Relaxed surfaces of PbTa2O6 (C2/c)

Miller indices refer to the conventional cell with roughly a = 17.7 Å, b = 4.9 Å, c = 5.6 Å, beta = 91.3°. A slab's termination, or an adsorbate's site, needn't be the most stable one. Unless it was free, the lattice is the bulk crystal's, which may come from another functional.

A (100) slab (24 O, 4 Pb and 8 Ta atoms), relaxed in r2SCAN:
36
Lattice="4.8956 0 0 0 5.5891 0 0 0 32.2334" pbc="T T F"
Pb 3.379 4.161 7.993
O 4.363 0.502 8.702
O 0.375 3.398 8.787
O 2.688 2.436 9.878
O 2.289 5.096 9.919
Ta 3.702 0.916 10.343
Ta 1.13 3.646 10.435
O 0.312 1.918 11.222
O 4.617 4.747 11.25
O 2.711 0.722 12.287
O 2.166 3.511 12.331
Ta 3.63 4.573 13.147
Ta 1.265 1.763 13.167
O 0.172 0.312 13.636
O 4.712 3.102 13.603
O 2.023 2.094 14.828
O 2.872 4.901 14.815
Pb 3.69 1.233 16.125
Pb 1.206 4.04 16.109
O 2.023 0.372 17.418
O 2.873 3.179 17.405
O 0.184 2.171 18.631
O 4.723 4.961 18.597
Ta 1.265 0.7 19.086
Ta 3.63 3.51 19.067
O 2.73 1.762 19.903
O 2.185 4.551 19.946
O 0.278 0.526 20.983
O 4.584 3.355 21.011
Ta 3.765 1.627 21.798
Ta 1.193 4.357 21.89
O 2.607 0.177 22.314
O 2.207 2.836 22.355
O 4.521 1.875 23.447
O 0.533 4.771 23.531
Pb 1.516 1.112 24.24

A (100) slab (24 O, 4 Pb and 8 Ta atoms), relaxed in r2SCAN:
36
Lattice="4.8956 0 0 0 5.5891 0 0 0 31.1623" pbc="T T F"
O 4.882 0.439 7.457
O 0.014 3.233 7.457
Ta 3.818 1.833 8.265
Ta 1.078 4.628 8.265
O 2.42 0.467 8.437
O 2.476 3.262 8.437
O 4.401 1.902 10.018
O 0.495 4.696 10.018
Pb 1.247 1.099 11.246
Pb 3.649 3.894 11.246
O 4.492 0.22 12.556
O 0.404 3.015 12.556
O 2.627 2.024 13.722
O 2.269 4.819 13.722
Ta 3.706 0.563 14.205
Ta 1.19 3.358 14.205
O 0.281 1.605 15.053
O 4.615 4.4 15.053
O 2.729 0.399 16.109
O 2.167 3.193 16.109
Ta 1.258 1.44 16.958
Ta 3.637 4.235 16.958
O 4.717 2.774 17.441
O 0.179 5.568 17.441
O 2.044 1.783 18.607
O 2.852 4.578 18.607
Pb 3.694 0.905 19.916
Pb 1.201 3.699 19.916
O 1.953 0.102 21.145
O 2.943 2.896 21.145
O 4.868 1.536 22.726
O 0.028 4.331 22.726
Ta 1.37 0.17 22.897
Ta 3.525 2.965 22.897
O 2.434 1.565 23.706
O 2.462 4.36 23.706

A (11-1) slab (36 O, 6 Pb and 12 Ta atoms), relaxed in r2SCAN:
54
Lattice="7.43 0 0 -1.7318 8.8391 0 0 0 25.7125" pbc="T T F"
O 6.187 3.925 7.089
O 3.138 3.695 7.398
Pb 6.307 0.864 7.785
Ta 4.894 4.056 8.259
O 0.596 2.119 8.429
O 4.414 6.054 8.356
Ta 1.648 3.646 8.525
O 1.034 5.389 8.71
O 4.968 2.214 8.907
O 1.785 8.237 9.353
O -0.777 7.152 9.879
O 4.482 8.573 10.008
O 2.485 3.382 10.136
O 5.541 4.671 10.055
Ta 4.766 6.663 10.084
Ta 1.069 6.78 10.134
Pb 4.457 1.084 10.823
O 2.97 6.011 10.787
Pb 0.881 1.01 11.041
O 6.525 2.425 11.448
O 0.556 4.963 11.409
Ta 6.24 4.183 11.905
O 1.056 7.611 11.94
Ta 2.468 4.343 12.049
O 5.387 6.303 12.081
O 4.276 3.852 12.269
O 1.767 2.74 12.668
O 0.19 0.155 13.044
O 3.38 7.882 13.444
O 2.269 5.431 13.632
Ta 5.188 7.391 13.663
O 6.599 4.123 13.773
Ta 1.416 7.551 13.807
O 2.863 0.47 14.265
O -0.331 6.771 14.303
Pb 1.076 1.885 14.672
Pb 4.931 1.811 14.889
O 4.686 5.723 14.926
Ta -0.844 4.954 15.578
Ta 2.89 5.071 15.629
O 5.17 8.352 15.576
O 3.174 3.161 15.705
O 2.114 7.063 15.658
O 1.003 4.582 15.833
O 5.871 3.497 16.359
O 4.419 0.681 16.806
O -0.809 6.345 17.003
Ta -1.422 8.088 17.187
O 1.362 0.776 17.283
O 3.241 5.68 17.357
Ta 2.762 7.678 17.454
Pb 3.08 2.031 17.928
O 4.517 8.039 18.314
O 1.469 7.809 18.624

A (31-1) slab (48 O, 8 Pb and 16 Ta atoms), relaxed in r2SCAN:
72
Lattice="7.43 0 0 2.4725 10.2218 0 0 0 27.1365" pbc="T T F"
O 6.572 2.333 7.684
O 7.876 4.617 7.774
O 4.894 7.025 7.867
O 2.73 2.241 7.997
O 4.405 4.22 8.158
Ta 4.89 2.367 8.52
Ta 0.995 2.726 8.483
O 4.829 0.432 8.673
Pb 9.15 9.31 8.653
O 7.467 7.62 8.815
O 2.396 6.261 8.862
Pb 5.564 8.923 8.949
Ta 4.245 5.861 9.086
Ta 7.97 5.822 9.192
O 0.639 1.25 9.585
O 1.28 3.914 9.93
O 6.143 5.353 10.013
O 5.353 2.732 10.27
O 4.405 7.345 10.54
O 9.154 8.994 10.894
O 3.673 4.763 10.995
O 8.586 6.136 11.232
Ta 5.624 4.306 11.728
Pb 0.256 1.025 11.818
Ta 1.99 4.236 11.833
O 6.654 8.167 11.891
Pb 4.006 0.935 12.037
O 2.225 2.39 11.982
O 4.432 9.707 12.028
O 7.407 3.901 12.153
Ta 8.48 7.862 12.201
Ta 4.687 7.896 12.313
O 5.474 5.925 12.833
O 4.858 3.054 12.888
O 2.937 7.384 13.081
O 8.572 9.365 13.527
O 2.309 4.762 13.61
O 7.944 6.743 14.055
O 3.55 0.851 14.249
O 5.407 8.202 14.303
Ta 6.194 6.231 14.823
Ta 2.401 6.265 14.935
O 1.002 0.004 14.984
Pb 4.403 2.971 15.099
O 6.449 4.42 15.109
O 6.184 1.515 15.155
O 4.227 5.96 15.246
Pb 0.722 2.88 15.318
Ta 8.891 9.891 15.303
Ta 5.257 9.821 15.408
O 2.295 7.991 15.904
O 7.208 9.364 16.141
O 1.727 5.133 16.243
O 6.476 6.782 16.597
O 3.056 1.173 16.866
O 4.738 8.774 17.123
O 9.601 10.213 17.206
O 7.77 2.655 17.551
Ta 2.912 8.305 17.944
Ta 6.636 8.266 18.051
Pb 5.317 5.204 18.188
O 3.414 6.507 18.321
O 8.486 7.866 18.275
O 3.58 3.473 18.463
Pb 1.731 4.817 18.484
Ta 3.519 1.538 18.616
Ta 7.414 1.179 18.653
O 6.476 9.907 18.978
O 5.678 1.664 19.14
O 5.987 7.102 19.269
O 3.005 9.51 19.362
O 1.837 1.572 19.452
